Relaxed point defects in TiSnO4 (Cmmm)

Each is one defect in a periodic cell, named by the atoms that it adds and removes. Nearby atoms may have rearranged, and its site needn't be the most stable one. Unless it was free, the lattice is the bulk crystal's, which may come from another functional.

Mn in place of one Ti atom (MnO52Sn13Ti12, charge +3, atomic moments summing to 2 μB), loosely relaxed in r2SCAN:
78
Lattice="-6.6187 6.6434 3.0713 3.3094 3.3217 9.214 3.3094 9.9651 0" pbc="T T T"
O 0.002 1.209 1.418
Sn 0.007 3.328 1.52
O -0.005 5.4 1.547
O -0.004 7.893 1.538
Sn 0.028 9.968 1.522
O 0.001 12.041 1.524
Ti -3.29 9.955 2.988
O -1.338 3.279 3.053
O 1.349 3.284 3.054
O -4.707 6.64 3.072
O -1.98 6.649 3.072
Ti -0.005 6.642 3.128
O 1.966 6.677 3.063
O -5.258 9.975 3.065
O -1.33 9.967 3.06
O 1.375 9.962 3.056
O -1.957 13.272 3.071
Ti 0.006 13.293 3.062
Ti 3.313 9.965 3.221
O -3.308 15.403 4.49
Sn 0.007 3.332 4.597
O 0.005 5.397 4.594
Sn -3.331 6.636 4.596
O 0.006 7.889 4.616
O -3.302 8.713 4.591
O 3.315 8.716 4.613
Sn 0.007 9.963 4.602
O -3.305 11.211 4.604
O 3.314 11.219 4.603
O 0.007 12.037 4.611
Sn -3.312 13.284 4.595
O 0.012 14.526 4.594
Ti -3.301 9.965 6.026
O -1.976 6.636 6.138
O -1.349 9.959 6.139
O 1.35 9.97 6.142
O -1.966 13.323 6.129
Ti 0.013 13.269 6.109
O 1.977 13.291 6.142
O -1.366 16.603 6.13
O 1.368 3.325 6.151
O 1.967 6.603 6.154
Ti -0.012 6.655 6.184
Ti 3.303 9.973 6.259
O -0.011 5.403 7.688
Sn 3.313 6.654 7.686
O -0.006 7.892 7.671
O -3.312 8.704 7.679
O 3.306 8.722 7.68
Sn -0.006 9.966 7.679
O -3.314 11.206 7.668
O 3.304 11.219 7.689
O -0.004 12.04 7.666
Sn -3.308 13.281 7.678
Sn 3.332 13.295 7.685
O -0.003 14.529 7.688
Sn -0.005 16.592 7.684
O 3.31 4.528 7.801
Ti -3.311 9.944 9.064
Mn 3.31 3.322 9.212
Ti -0.006 6.637 9.233
O 1.958 6.658 9.21
O -1.372 9.968 9.227
O 1.331 9.964 9.222
O 5.259 9.956 9.217
O -1.964 13.248 9.221
Ti 0.008 13.289 9.164
O 1.982 13.28 9.211
O 4.708 13.288 9.21
O -1.348 16.641 9.226
O 1.338 16.648 9.228
Ti 3.292 9.972 9.3
O 0.006 12.037 10.746
O 0.006 14.53 10.734
O 0.001 7.888 10.758
Sn -0.025 9.961 10.761
Sn -0.006 16.605 10.763
O -0.001 18.722 10.853

Mn in place of one Ti atom (MnO52Sn13Ti12, charge +1, atomic moments summing to 2.1 μB), loosely relaxed in r2SCAN:
78
Lattice="-6.6187 6.6434 3.0713 3.3094 3.3217 9.214 3.3094 9.9651 0" pbc="T T T"
Mn 0.001 0.004 0.001
O -0.002 1.217 1.494
Sn 0.006 3.286 1.522
O -0.007 5.381 1.54
O -0.01 7.877 1.531
Sn 0.034 9.96 1.535
O 0.005 12.04 1.527
Ti -3.295 9.963 3.029
O -1.344 3.302 3.06
O 1.346 3.306 3.065
O -4.689 6.648 3.071
O -1.992 6.647 3.07
Ti -0.014 6.63 3.108
O 1.955 6.658 3.067
O -5.259 9.98 3.065
O -1.337 9.971 3.062
O 1.352 9.954 3.08
Ti 3.31 9.974 3.125
O -1.959 13.274 3.071
Ti 0.001 13.303 3.072
Sn -0.005 3.322 4.604
O -0.005 5.394 4.593
Sn -3.34 6.65 4.611
O -0.007 7.884 4.608
O -3.303 8.732 4.602
O 3.315 8.715 4.592
Sn -0.004 9.962 4.605
O -3.305 11.227 4.617
O 3.306 11.211 4.588
O 0.005 12.041 4.613
Sn -3.313 13.319 4.603
O 0.01 14.531 4.597
O -3.308 15.388 4.552
O 1.354 3.325 6.128
O -1.968 6.641 6.134
O 1.964 6.624 6.144
Ti -3.309 9.994 6.09
O -1.348 9.966 6.143
O 1.349 9.96 6.137
O -1.962 13.304 6.136
Ti 0.012 13.271 6.129
O 1.97 13.29 6.146
Ti -0.01 6.655 6.171
Ti 3.31 9.953 6.207
O -1.35 16.608 6.153
O 3.31 4.543 7.734
O -0.009 5.399 7.682
Sn 3.315 6.612 7.677
O -0.004 7.89 7.668
O -3.304 8.717 7.699
O 3.307 8.702 7.667
Sn 0.005 9.969 7.675
O -3.313 11.211 7.679
O 3.305 11.2 7.672
O 0.009 12.046 7.669
Sn -3.308 13.284 7.676
Sn 3.342 13.282 7.669
O 0.007 14.534 7.687
Sn 0.006 16.606 7.677
Ti 0 6.627 9.229
O 1.96 6.655 9.208
Ti -3.308 9.937 9.17
O -1.35 9.978 9.201
O 1.338 9.959 9.219
O 5.261 9.951 9.214
O -1.953 13.268 9.213
Ti 0.016 13.306 9.192
O 1.994 13.281 9.21
O 4.691 13.28 9.209
O -1.345 16.619 9.215
O 1.346 16.625 9.22
Ti 3.296 9.951 9.272
Sn -0.032 9.968 10.746
O 0.008 14.544 10.737
O -0.003 7.888 10.753
O 0.012 12.05 10.751
Sn -0.004 16.636 10.756
O 0.003 18.711 10.78

Mn in place of one Ti atom (MnO52Sn13Ti12, charge -1, atomic moments summing to 3.9 μB), loosely relaxed in r2SCAN:
78
Lattice="-6.6187 6.6434 3.0713 3.3094 3.3217 9.214 3.3094 9.9651 0" pbc="T T T"
O 0.001 1.237 1.525
Sn 0.003 3.313 1.531
O 0.013 5.386 1.541
O -0.005 7.883 1.541
Sn 0 9.966 1.526
O -0.012 12.046 1.538
Ti -0.003 6.641 3.011
Ti 3.309 9.958 2.976
O -1.341 3.305 3.069
O 1.347 3.304 3.069
Mn -6.618 6.643 3.071
O -4.601 6.641 3.07
O -1.936 6.64 3.07
O 1.97 6.653 3.071
O -5.27 9.958 3.069
Ti -3.304 9.957 3.143
O -1.345 9.967 3.065
O 1.346 9.962 3.073
O -1.963 13.291 3.07
Ti 0.001 13.286 3.082
Sn 0 3.329 4.608
O 0.011 5.394 4.611
Sn -3.307 6.632 4.594
O 0.006 7.892 4.614
O -3.295 8.722 4.602
O 3.315 8.715 4.62
Sn 0 9.963 4.602
O -3.311 11.215 4.597
O 3.307 11.216 4.614
O -0.001 12.035 4.604
Sn -3.309 13.289 4.604
O 0.016 14.52 4.608
O -3.307 15.356 4.618
O 1.345 3.318 6.14
O -1.966 6.644 6.134
Ti -0.002 6.647 6.107
O 1.965 6.637 6.144
O -1.345 9.965 6.14
O 1.346 9.963 6.142
Ti 3.307 9.972 6.058
O -1.963 13.292 6.138
O 1.968 13.285 6.148
O -1.343 16.611 6.143
Ti -3.305 9.957 6.226
Ti 0.004 13.28 6.18
O 3.308 4.572 7.666
O -0.014 5.409 7.674
Sn 3.311 6.64 7.679
O 0.002 7.892 7.678
O -3.305 8.713 7.669
O 3.313 8.714 7.686
Sn 0.002 9.964 7.68
O -3.314 11.215 7.662
O 3.297 11.206 7.68
O -0.004 12.035 7.668
Sn -3.308 13.287 7.677
Sn 3.309 13.296 7.689
O -0.009 14.534 7.671
Sn 0.002 16.601 7.674
Ti 3.306 9.97 9.142
Ti 0.001 6.642 9.205
O 1.965 6.637 9.213
O -1.345 9.966 9.21
O 1.346 9.961 9.217
O 5.272 9.971 9.213
O -1.969 13.276 9.211
O 1.937 13.288 9.213
O 4.602 13.287 9.213
O -1.345 16.625 9.214
O 1.342 16.623 9.213
Ti -3.308 9.97 9.307
Ti 0.004 13.289 9.275
O 0.013 7.882 10.744
O 0.007 12.045 10.742
O -0.012 14.543 10.741
Sn 0.002 9.962 10.757
Sn -0.001 16.616 10.751
O 0.001 18.692 10.758

Mn in place of one Ti atom (MnO52Sn13Ti12, charge +2, atomic moments summing to 2.9 μB), loosely relaxed in r2SCAN:
78
Lattice="-6.6187 6.6434 3.0713 3.3094 3.3217 9.214 3.3094 9.9651 0" pbc="T T T"
Mn 0.001 0 -0.001
O 0.001 1.217 1.506
Sn 0.004 3.293 1.526
O -0.007 5.382 1.537
O -0.009 7.879 1.529
Sn 0.03 9.958 1.531
O 0.005 12.038 1.53
Ti -3.298 9.973 3.025
O -1.349 3.303 3.06
O 1.348 3.31 3.065
O -4.696 6.645 3.071
O -1.986 6.646 3.069
Ti -0.014 6.628 3.106
O 1.952 6.653 3.07
O -5.261 9.977 3.07
O -1.339 9.971 3.062
O 1.349 9.957 3.078
Ti 3.311 9.974 3.101
O -1.957 13.281 3.071
Ti 0 13.302 3.065
Sn -0.006 3.316 4.599
O -0.01 5.39 4.597
Sn -3.336 6.653 4.605
O -0.008 7.885 4.607
O -3.306 8.731 4.607
O 3.313 8.714 4.599
Sn -0.004 9.962 4.607
O -3.304 11.233 4.617
O 3.307 11.206 4.583
O 0.004 12.041 4.613
Sn -3.313 13.328 4.604
O 0.012 14.534 4.601
O -3.31 15.386 4.568
O 1.347 3.323 6.13
O -1.968 6.645 6.135
O 1.96 6.626 6.142
Ti -3.309 9.991 6.093
O -1.348 9.967 6.144
O 1.349 9.961 6.138
O -1.958 13.303 6.139
Ti 0.01 13.276 6.121
O 1.97 13.284 6.148
Ti -0.008 6.651 6.169
Ti 3.311 9.941 6.193
O -1.345 16.606 6.152
O 3.311 4.543 7.714
O -0.01 5.394 7.68
Sn 3.314 6.601 7.678
O -0.002 7.888 7.669
O -3.305 8.723 7.7
O 3.305 8.695 7.665
Sn 0.005 9.966 7.675
O -3.311 11.215 7.681
O 3.308 11.198 7.673
O 0.01 12.044 7.674
Sn -3.308 13.286 7.677
Sn 3.338 13.275 7.677
O 0.011 14.538 7.685
Sn 0.007 16.612 7.683
Ti 0.002 6.626 9.226
O 1.959 6.647 9.211
Ti -3.309 9.952 9.184
O -1.347 9.973 9.204
O 1.34 9.958 9.22
O 5.262 9.952 9.212
O -1.95 13.275 9.212
Ti 0.016 13.302 9.182
O 1.988 13.282 9.213
O 4.697 13.284 9.211
O -1.346 16.618 9.217
O 1.351 16.625 9.222
Ti 3.299 9.952 9.262
O 0.008 14.546 10.744
O -0.004 7.89 10.752
Sn -0.029 9.969 10.751
O 0.011 12.049 10.753
Sn -0.003 16.634 10.756
O 0.001 18.711 10.777

Mn in place of one Ti atom (MnO128Sn32Ti31, atomic moments summing to 2.9 μB), loosely relaxed in r2SCAN:
192
Lattice="0 13.2868 0 0 6.6434 -12.2853 -13.2375 6.6434 0" pbc="T T T"
Mn 0 6.645 -12.283
O -8.613 13.287 -12.284
Ti 0 13.287 -12.284
O -0.001 7.864 -10.79
O -3.305 8.72 -10.75
Sn 0 9.95 -10.752
O -9.932 11.21 -10.75
O -6.627 12.043 -10.752
Sn -9.963 13.288 -10.751
O -6.627 14.531 -10.751
Sn 0 16.626 -10.754
O -3.305 17.853 -10.75
O -6.61 18.687 -10.751
O 0.001 18.711 -10.789
Sn -3.275 19.93 -10.75
O -6.61 21.175 -10.752
Sn -6.619 9.966 -10.749
O -3.312 11.209 -10.747
O 0.001 12.04 -10.748
Sn -3.317 13.287 -10.749
O -0.001 14.535 -10.748
O -9.932 15.364 -10.75
O -3.31 15.364 -10.748
Sn -6.619 16.609 -10.749
O -9.926 17.853 -10.747
Sn -9.92 19.931 -10.75
O -9.925 22.009 -10.747
O -1.957 6.643 -9.203
Ti 0 6.643 -9.22
Ti -9.928 9.969 -9.214
O -7.964 9.966 -9.214
O -5.273 9.966 -9.214
Ti -3.31 9.962 -9.214
O -1.343 9.95 -9.218
O -11.28 13.288 -9.203
O -8.592 13.287 -9.221
Ti -6.628 13.288 -9.215
O -4.66 13.287 -9.212
O -1.965 13.286 -9.216
Ti 0 13.288 -9.22
O -11.894 16.593 -9.217
Ti -9.928 16.607 -9.214
O -7.964 16.61 -9.214
O -5.273 16.608 -9.214
Ti -3.309 16.611 -9.214
O -1.343 16.624 -9.218
O -11.272 19.932 -9.217
O -8.577 19.931 -9.212
Ti -6.609 19.931 -9.215
O -4.646 19.931 -9.222
O -11.894 23.267 -9.218
O 0.001 5.4 -7.691
Sn -3.312 6.643 -7.676
O -6.614 7.888 -7.678
O -0.001 7.887 -7.692
O -3.311 8.72 -7.676
Sn -6.619 9.966 -7.678
Sn 0 9.967 -7.68
O -9.926 11.211 -7.676
O -3.306 11.208 -7.68
O -6.624 12.043 -7.678
O 0.001 12.043 -7.676
Sn -9.926 13.289 -7.675
Sn -3.308 13.286 -7.679
O -6.624 14.532 -7.678
O 0 14.532 -7.676
O -9.925 15.365 -7.676
O -3.305 15.365 -7.68
Sn -6.618 16.609 -7.678
Sn 0 16.608 -7.68
O -9.932 17.853 -7.68
O -3.312 17.853 -7.676
O -6.613 18.686 -7.678
Sn -9.929 19.931 -7.68
O -9.931 22.01 -7.679
Ti -6.619 6.644 -6.142
O -4.656 6.644 -6.139
O -1.963 6.642 -6.142
Ti 0 6.643 -6.144
O -11.893 9.965 -6.142
Ti -9.929 9.966 -6.142
O -7.965 9.967 -6.142
O -5.272 9.965 -6.142
Ti -3.308 9.965 -6.142
O -1.344 9.965 -6.142
O -11.274 13.289 -6.142
O -8.581 13.288 -6.139
Ti -6.618 13.287 -6.142
O -4.656 13.287 -6.145
O -1.963 13.286 -6.142
Ti 0 13.289 -6.138
O -11.893 16.608 -6.142
Ti -9.929 16.609 -6.142
O -7.965 16.61 -6.142
O -5.272 16.608 -6.142
Ti -3.308 16.608 -6.142
O -1.344 16.61 -6.142
O -11.274 19.932 -6.142
O -8.581 19.931 -6.145
Sn 0 3.322 -4.604
O -3.306 4.565 -4.605
O 0.001 5.399 -4.609
Sn -3.308 6.643 -4.605
O -6.624 7.888 -4.606
O 0 7.887 -4.608
O -9.925 8.722 -4.608
O -3.305 8.721 -4.604
Sn -6.619 9.966 -4.606
Sn 0 9.963 -4.605
O -9.932 11.21 -4.604
O -3.312 11.209 -4.607
O -6.613 12.043 -4.606
O 0.001 12.043 -4.593
Sn -9.929 13.288 -4.605
Sn -3.311 13.286 -4.608
O -6.613 14.532 -4.606
O -0.001 14.532 -4.597
O -9.931 15.366 -4.604
O -3.311 15.363 -4.608
Sn -6.618 16.609 -4.606
O -9.927 17.854 -4.607
O -6.623 18.686 -4.606
Sn -9.925 19.932 -4.608
O -1.344 3.308 -3.066
O -8.591 6.644 -3.062
Ti -6.628 6.644 -3.069
O -4.66 6.644 -3.072
O -1.965 6.642 -3.067
Ti 0 6.642 -3.063
O -11.894 9.951 -3.066
Ti -9.928 9.964 -3.07
O -7.964 9.967 -3.07
O -5.273 9.964 -3.07
Ti -3.309 9.967 -3.07
O -1.343 9.98 -3.067
O -11.272 13.289 -3.068
O -8.577 13.288 -3.072
Ti -6.609 13.287 -3.069
O -4.645 13.287 -3.063
O -1.957 13.286 -3.081
Ti 0 13.284 -3.059
O -11.894 16.623 -3.066
Ti -9.927 16.612 -3.069
O -7.964 16.609 -3.07
O -5.273 16.609 -3.07
Ti -3.309 16.606 -3.07
O -11.279 19.932 -3.081
O 0 1.221 -1.493
Sn 0.001 3.305 -1.531
O -3.312 4.565 -1.537
O -6.627 5.4 -1.532
O 0.001 5.395 -1.535
Sn -9.961 6.645 -1.533
Sn -3.317 6.643 -1.535
O -6.627 7.888 -1.533
O -0.001 7.891 -1.536
O -9.931 8.721 -1.534
O -3.31 8.721 -1.536
Sn -6.619 9.966 -1.535
Sn 0 9.98 -1.531
O -9.926 11.21 -1.536
O -3.305 11.21 -1.534
O -6.61 12.043 -1.533
O 0.001 12.066 -1.499
Sn -9.92 13.288 -1.535
Sn -3.275 13.286 -1.533
O -6.609 14.531 -1.532
O -9.925 15.366 -1.537
O -3.305 15.364 -1.534
Sn -6.618 16.609 -1.535
O -9.932 17.854 -1.534
O -5.272 3.323 0.001
Ti -3.308 3.322 0.001
O -1.348 3.331 0.001
O -11.324 6.644 0.001
Ti -6.634 6.644 0.001
O -4.665 6.644 0.001
O -1.968 6.642 0.001
O -11.89 9.973 0.001
Ti -9.929 9.968 0.001
O -7.965 9.969 0.001
O -5.272 9.963 0.001
Ti -3.308 9.964 0.001
O -1.347 9.959 0
O -11.269 13.289 0.001
O -8.572 13.288 0.001
Ti -6.603 13.287 0.001
O -4.623 13.287 0.001
O -1.913 13.286 0.001
O -11.889 16.6 0
Ti -9.929 16.609 0.001
O -7.964 16.608 0
